Relaxed surfaces of Mg2CdTeSe2 (Cmc21)

Miller indices refer to the conventional cell with roughly a = 13.2 Å, b = 7.6 Å, c = 7.2 Å. A slab's termination, or an adsorbate's site, needn't be the most stable one. Unless it was free, the lattice is the bulk crystal's, which may come from another functional.

A (100) slab (4 Cd, 8 Mg, 8 Se and 4 Te atoms), relaxed in r2SCAN with the first 8 atoms held:
24
Lattice="7.0907 0 0 0 7.5318 0 0 0 25.2407" pbc="T T F"
Te 0.891 1.351 11.481
Cd 3.721 1.383 11.481
Cd 0.176 6.149 11.481
Te 4.436 6.18 11.481
Se 4.504 2.551 13.759
Mg 7.088 2.59 13.816
Mg 3.542 4.941 13.816
Se 0.958 4.981 13.759
Se 0.912 1.273 7.101
Se 4.457 6.258 7.101
Mg 3.295 0.847 7.713
Mg 6.84 6.685 7.713
Mg 0.029 2.577 9.087
Mg 3.575 4.955 9.087
Se 4.51 2.543 9.193
Se 0.965 4.989 9.193
Se 0.965 1.235 15.768
Mg 3.581 1.198 15.803
Mg 0.035 6.334 15.803
Se 4.511 6.297 15.768
Cd 6.93 2.838 17.552
Cd 3.384 4.694 17.552
Te 4.352 2.229 18.278
Te 0.807 5.303 18.278

A (110) slab (4 Cd, 8 Mg, 8 Se and 4 Te atoms), relaxed in r2SCAN:
24
Lattice="7.0907 0 0 0 7.5722 0 0 0 25.2878" pbc="T T F"
Te 0.87 6.186 7.011
Se 4.502 1.442 7.096
Mg 6.87 0.997 7.741
Cd 3.426 6.784 7.814
Mg 3.615 2.639 9.149
Se 1.016 2.561 9.323
Mg 0.074 4.989 9.384
Se 4.552 5.028 9.471
Te 4.505 1.203 11.422
Cd 0.259 1.195 11.51
Se 1.022 6.191 11.499
Mg 3.612 6.121 11.618
Mg 0.067 5.197 13.67
Cd 3.804 2.551 13.778
Se 4.567 5.127 13.789
Te 0.959 2.542 13.866
Se 1.006 6.29 15.817
Mg 3.619 6.329 15.904
Se 4.562 1.185 15.965
Mg 0.07 1.107 16.138
Mg 3.325 2.749 17.547
Cd 6.972 4.534 17.473
Se 0.957 2.304 18.192
Te 4.416 5.132 18.277

A (310) slab (6 Cd, 12 Mg, 12 Se and 6 Te atoms), relaxed in r2SCAN:
36
Lattice="7.0907 0 0 0 13.0688 0 0 0 23.3843" pbc="T T F"
Te 4.321 8.645 6.883
Se 4.452 0.105 7.057
Se 4.488 4.372 7.231
Mg 6.772 0.182 7.844
Cd 6.841 8.606 7.84
Mg 6.807 4.349 8.052
Mg 3.649 2.205 8.248
Cd 3.876 10.976 8.387
Se 1.029 2.218 8.517
Mg 3.654 6.433 8.459
Te 0.99 10.97 8.634
Se 1.016 6.45 8.674
Te 4.549 2.08 10.94
Se 4.607 6.637 10.908
Se 4.593 10.856 11.04
Cd 0.298 2.044 11.141
Mg 0.107 6.691 11.098
Mg 0.082 10.868 11.295
Mg 3.628 8.712 12.089
Cd 3.843 4.467 12.244
Se 1.048 8.724 12.344
Mg 3.652 12.889 12.286
Te 1.004 4.431 12.445
Se 1.062 12.943 12.476
Se 4.561 0.061 14.711
Te 4.535 8.61 14.75
Mg 0.109 0.078 14.925
Se 4.575 4.293 14.868
Cd 0.331 8.604 14.998
Mg 0.103 4.306 15.136
Mg 3.261 2.163 15.332
Mg 3.226 6.329 15.54
Cd 3.296 10.974 15.544
Se 0.942 2.139 16.153
Se 0.907 6.406 16.328
Te 0.776 10.935 16.501

A (010) slab (6 Cd, 12 Mg, 12 Se and 6 Te atoms), relaxed in r2SCAN:
36
Lattice="7.0907 0 0 0 13.1386 0 0 0 23.3268" pbc="T T F"
Te 0.803 6.569 7.028
Se 0.901 2.292 7.067
Se 0.901 10.846 7.067
Mg 3.238 2.325 7.806
Mg 3.238 10.814 7.806
Cd 3.309 6.569 8.03
Cd 0.357 0 8.222
Te 4.554 0 8.441
Mg 0.108 4.283 8.457
Mg 0.108 8.856 8.457
Se 4.559 4.322 8.648
Se 4.559 8.816 8.648
Se 1.059 4.313 10.911
Se 1.059 8.826 10.911
Te 0.988 0 11.037
Mg 3.649 4.237 11.083
Mg 3.649 8.902 11.083
Cd 3.818 0 11.212
Cd 0.273 6.569 12.115
Mg 0.104 2.332 12.244
Mg 0.104 10.806 12.244
Te 4.533 6.569 12.29
Se 4.605 2.256 12.416
Se 4.605 10.882 12.416
Se 1.014 2.247 14.679
Se 1.014 10.892 14.679
Mg 3.654 2.286 14.87
Te 1.008 6.569 14.886
Mg 3.654 10.852 14.87
Cd 3.903 6.569 15.105
Cd 6.854 0 15.297
Mg 6.784 4.245 15.52
Mg 6.784 8.894 15.52
Te 4.348 0 16.299
Se 4.447 4.277 16.26
Se 4.447 8.862 16.26

A (100) slab (8 Cd, 16 Mg, 16 Se and 8 Te atoms), relaxed in r2SCAN:
48
Lattice="7.0907 0 0 0 15.0636 0 0 0 27.5186" pbc="T T F"
Te 4.359 9.764 6.981
Te 0.813 12.831 6.981
Cd 6.915 10.392 7.733
Cd 3.37 12.203 7.733
Se 0.962 1.295 9.335
Se 4.508 6.237 9.335
Mg 3.657 8.626 9.436
Mg 0.112 13.97 9.436
Se 1.015 8.781 9.494
Se 4.561 13.814 9.494
Mg 3.31 0.911 9.988
Mg 6.855 6.62 9.988
Mg 0.071 2.53 11.338
Mg 3.617 5.002 11.338
Se 4.559 2.57 11.452
Se 1.014 4.962 11.452
Se 4.591 10.043 11.458
Mg 0.096 10.161 11.488
Mg 3.642 12.435 11.488
Se 1.046 12.552 11.458
Te 0.956 1.402 13.759
Cd 3.79 1.463 13.759
Cd 0.245 6.069 13.759
Te 4.501 6.13 13.759
Te 0.99 8.829 13.759
Cd 3.839 8.875 13.759
Cd 0.294 13.72 13.759
Te 4.536 13.766 13.759
Mg 0.096 10.161 16.03
Mg 3.642 12.435 16.03
Se 4.559 2.57 16.067
Se 1.014 4.962 16.067
Se 4.591 10.043 16.061
Se 1.046 12.552 16.061
Mg 0.071 2.53 16.181
Mg 3.617 5.002 16.181
Mg 3.31 0.911 17.53
Mg 6.855 6.62 17.53
Se 1.015 8.781 18.025
Se 4.561 13.814 18.025
Mg 3.657 8.626 18.083
Mg 0.112 13.97 18.083
Se 0.962 1.295 18.184
Se 4.508 6.237 18.184
Cd 6.915 10.392 19.786
Cd 3.37 12.203 19.786
Te 4.359 9.764 20.538
Te 0.813 12.831 20.538
